Relaxed structures: I41/amd Mo2N(001) on Pnma SrZrO3(010)

2 cells of Mo2N(001) on 1 of SrZrO3(010), with [1-10] along [001]; the film is strained by −3.2% and −3.9% in the plane and +6.3% along its normal. The learned potential PET-MAD placed the film on the substrate, for up to three pairs of terminations. DFT then relaxed up to 6 Å on each side of the interface, with the rest of the substrate held and the rest of the film rigid, and the same atoms of each slab alone.

The strained slab of I41/amd Mo2N(001) alone (24 Mo and 12 N atoms), relaxed in r2SCAN+rVV10:
36
Lattice="5.782 0 0 0 5.8258 0 0 0 24" pbc="T T F"
N 2.883 0.012 6.544
N 5.774 2.925 6.544
Mo 4.33 1.467 6.904
Mo 1.439 4.38 6.904
Mo 1.437 1.468 6.95
Mo 4.328 4.38 6.95
Mo 5.775 0.012 8.63
Mo 2.884 2.925 8.63
Mo 2.883 0.01 8.786
Mo 5.774 2.922 8.786
N 4.327 1.467 8.967
N 1.436 4.38 8.967
N 5.775 0.008 10.811
N 2.884 2.921 10.811
Mo 1.435 1.467 11.013
Mo 4.326 4.38 11.013
Mo 4.328 1.464 11.151
Mo 1.437 4.377 11.151
Mo 2.881 0.01 12.897
Mo 5.772 2.923 12.897
Mo 5.778 0.001 12.963
Mo 2.887 2.914 12.963
N 1.432 1.463 13.166
N 4.323 4.376 13.166
N 2.873 0.003 15.034
N 5.764 2.916 15.034
Mo 4.31 1.474 15.181
Mo 1.419 4.387 15.181
Mo 1.443 1.468 15.31
Mo 4.334 4.381 15.31
Mo 5.757 0.02 17.08
Mo 0.036 2.889 17.076
Mo 2.866 2.933 17.08
Mo 2.927 5.802 17.076
N 4.312 1.493 17.441
N 1.421 4.406 17.441

The interface (24 Mo, 12 N, 30 O, 10 Sr and 10 Zr atoms), relaxed in r2SCAN+rVV10:
86
Lattice="5.782 0 0 0 5.8258 0 0 0 44.8" pbc="T T F"
O 4.189 1.306 6.596
O 4.484 4.22 6.591
Zr 5.714 0.023 6.869
Zr 2.957 2.938 6.868
O 1.35 1.535 7.091
O 1.542 4.449 7.093
Sr 2.829 0.134 8.712
Sr 0.061 3.045 8.71
O 3.302 2.832 8.822
O 5.373 5.742 8.822
O 1.225 1.672 10.549
O 1.665 4.585 10.55
Zr 2.884 2.901 10.88
Zr 0.005 5.813 10.88
O 4.118 1.238 11.179
O 4.555 4.151 11.179
O 0.42 0.107 12.917
Sr 5.746 2.735 12.917
O 2.47 3.02 12.917
Sr 2.927 5.648 12.917
O 4.118 1.238 14.655
O 4.555 4.151 14.655
Zr 0 0 14.968
Zr 2.891 2.913 14.968
O 1.227 1.675 15.281
O 1.664 4.588 15.281
Sr 2.855 0.178 17.018
O 3.312 2.806 17.018
Sr 0.036 3.091 17.018
O 5.361 5.718 17.018
O 1.227 1.675 18.756
O 1.664 4.588 18.756
Zr 0 0 19.069
Zr 2.891 2.913 19.069
O 4.118 1.238 19.382
O 4.555 4.151 19.382
O 0.397 0.096 21.115
Sr 5.757 2.74 21.102
O 2.494 3.014 21.115
Sr 2.911 5.652 21.097
O 4.108 1.233 22.901
O 4.555 4.15 22.926
Zr 0.014 0.019 23.197
Zr 2.868 2.929 23.193
O 1.196 1.707 23.372
O 1.685 4.612 23.378
Sr 2.944 0.209 24.968
Sr 5.697 3.109 24.974
O 3.147 2.744 25.247
O 5.551 5.705 25.252
N 1.531 1.233 27.255
N 4.422 4.144 27.398
Mo 2.99 2.689 27.506
Mo 0.042 5.632 27.503
Mo 0.099 2.666 27.819
Mo 2.931 5.568 27.822
Mo 4.406 1.222 29.389
Mo 1.519 4.134 29.395
Mo 1.522 1.215 29.495
Mo 4.414 4.128 29.575
N 2.957 2.672 29.72
N 0.079 5.594 29.716
N 4.41 1.216 31.541
N 1.52 4.128 31.546
Mo 0.065 2.679 31.77
Mo 2.972 5.578 31.77
Mo 2.964 2.67 31.874
Mo 0.075 5.586 31.873
Mo 1.52 1.218 33.64
Mo 4.411 4.131 33.64
Mo 4.417 1.208 33.706
Mo 1.526 4.121 33.706
N 0.071 2.671 33.91
N 2.962 5.584 33.91
N 1.512 1.211 35.778
N 4.403 4.124 35.778
Mo 2.949 2.682 35.925
Mo 0.058 5.595 35.925
Mo 0.082 2.676 36.053
Mo 2.973 5.589 36.053
Mo 1.566 1.184 37.819
Mo 4.396 1.228 37.824
Mo 1.506 4.141 37.824
Mo 4.457 4.097 37.819
N 2.951 2.7 38.185
N 0.06 5.613 38.185
